Relaxed surfaces of ZrBeSi (P63/mmc)

Miller indices refer to the conventional cell with roughly a = 3.7 Å, c = 7.2 Å. A slab's termination, or an adsorbate's site, needn't be the most stable one. Unless it was free, the lattice is the bulk crystal's, which may come from another functional.

A (10-12) slab (6 Be, 6 Si and 6 Zr atoms), relaxed in RPBE:
18
Lattice="3.759 0 0 0 9.7646 0 0 0 20.6609" pbc="T T F"
Si 0 5.55 7.45
Be 1.88 0.82 7.568
Zr 0 2.663 7.985
Zr 1.88 7.485 8.041
Be 1.88 4.729 8.138
Si 0 9.625 8.135
Si 1.88 3.335 9.883
Be 0 8.252 9.911
Zr 1.88 0.541 10.33
Zr 0 5.423 10.33
Be 0 2.595 10.75
Si 1.88 7.511 10.778
Si 0 1.222 12.525
Be 1.88 6.118 12.523
Zr 1.88 3.362 12.62
Zr 0 8.183 12.676
Be 1.88 0.262 13.093
Si 0 5.297 13.211

A (10-12) slab with N added as an adsorbate (12 Be, 1 N, 12 Si and 12 Zr atoms), relaxed in RPBE with the first 20 atoms held:
37
Lattice="7.518 0 0 0 9.7646 0 0 0 20.6609" pbc="T T F"
Si 0 5.55 6.2
Si 3.759 5.55 6.2
Be 1.88 0.82 6.318
Be 5.639 0.82 6.318
Zr 0 2.663 6.735
Zr 3.759 2.663 6.735
Zr 1.88 7.485 6.791
Zr 5.639 7.485 6.791
Be 1.88 4.729 6.888
Be 5.639 4.729 6.888
Si 0 9.625 6.885
Si 3.759 9.625 6.885
Si 1.88 3.335 8.633
Si 5.639 3.335 8.633
Be 0 8.252 8.661
Be 3.759 8.252 8.661
Zr 1.88 0.541 9.08
Zr 5.639 0.541 9.08
Zr 0 5.423 9.08
Zr 3.759 5.423 9.08
Be 0.008 2.587 9.512
Be 3.751 2.587 9.512
Si 1.88 7.464 9.481
Si 5.639 7.494 9.492
Si 0.023 1.235 11.292
Si 3.736 1.235 11.292
Be 5.639 6.134 11.261
Zr 5.639 3.378 11.373
Zr 1.88 3.452 11.398
Zr 3.773 8.185 11.442
Zr 7.504 8.185 11.442
Be 5.639 0.338 11.882
Be 1.88 0.08 12.02
Si 0.002 5.332 11.958
Si 3.757 5.332 11.958
Be 1.88 6.571 12.349
N 1.88 8.242 12.466

A (10-12) slab with N added as an adsorbate (12 Be, 1 N, 12 Si and 12 Zr atoms), relaxed in RPBE with the first 20 atoms held:
37
Lattice="7.518 0 0 0 9.7646 0 0 0 20.6609" pbc="T T F"
Si 0 5.55 6.2
Si 3.759 5.55 6.2
Be 1.88 0.82 6.318
Be 5.639 0.82 6.318
Zr 0 2.663 6.735
Zr 3.759 2.663 6.735
Zr 1.88 7.485 6.791
Zr 5.639 7.485 6.791
Be 1.88 4.729 6.888
Be 5.639 4.729 6.888
Si 0 9.625 6.885
Si 3.759 9.625 6.885
Si 1.88 3.335 8.633
Si 5.639 3.335 8.633
Be 0 8.252 8.661
Be 3.759 8.252 8.661
Zr 1.88 0.541 9.08
Zr 5.639 0.541 9.08
Zr 0 5.423 9.08
Zr 3.759 5.423 9.08
Be 0.002 2.592 9.492
Be 3.756 2.592 9.492
Si 1.879 7.496 9.48
Si 5.639 7.502 9.551
Be 1.879 5.969 11.096
Si 3.783 1.233 11.238
Si 7.494 1.233 11.238
Be 5.639 6.092 11.267
Zr 1.88 3.337 11.378
Zr 5.638 3.351 11.354
Zr 0.163 8.182 11.554
Zr 3.595 8.183 11.554
Be 5.638 0.252 11.86
Si 0 5.265 11.965
Si 3.759 5.265 11.965
Be 1.879 0.367 12.053
N 1.879 8.607 12.59

A (10-12) slab (12 Be, 12 Si and 12 Zr atoms), relaxed in RPBE with the first 20 atoms held:
36
Lattice="7.518 0 0 0 9.7646 0 0 0 20.6609" pbc="T T F"
Si 0 5.55 6.2
Si 3.759 5.55 6.2
Be 1.88 0.82 6.318
Be 5.639 0.82 6.318
Zr 0 2.663 6.735
Zr 3.759 2.663 6.735
Zr 1.88 7.485 6.791
Zr 5.639 7.485 6.791
Be 1.88 4.729 6.888
Be 5.639 4.729 6.888
Si 0 9.625 6.885
Si 3.759 9.625 6.885
Si 1.88 3.335 8.633
Si 5.639 3.335 8.633
Be 0 8.252 8.661
Be 3.759 8.252 8.661
Zr 1.88 0.541 9.08
Zr 5.639 0.541 9.08
Zr 0 5.423 9.08
Zr 3.759 5.423 9.08
Be 0 2.597 9.499
Be 3.759 2.597 9.499
Si 1.88 7.512 9.529
Si 5.639 7.512 9.526
Si 0.001 1.223 11.275
Si 3.758 1.223 11.275
Be 1.88 6.121 11.28
Be 5.639 6.118 11.271
Zr 1.88 3.363 11.367
Zr 5.639 3.362 11.368
Zr 3.76 8.188 11.424
Zr 7.517 8.188 11.424
Be 1.88 0.264 11.841
Be 5.639 0.268 11.843
Si -0.001 5.298 11.961
Si 3.76 5.298 11.961
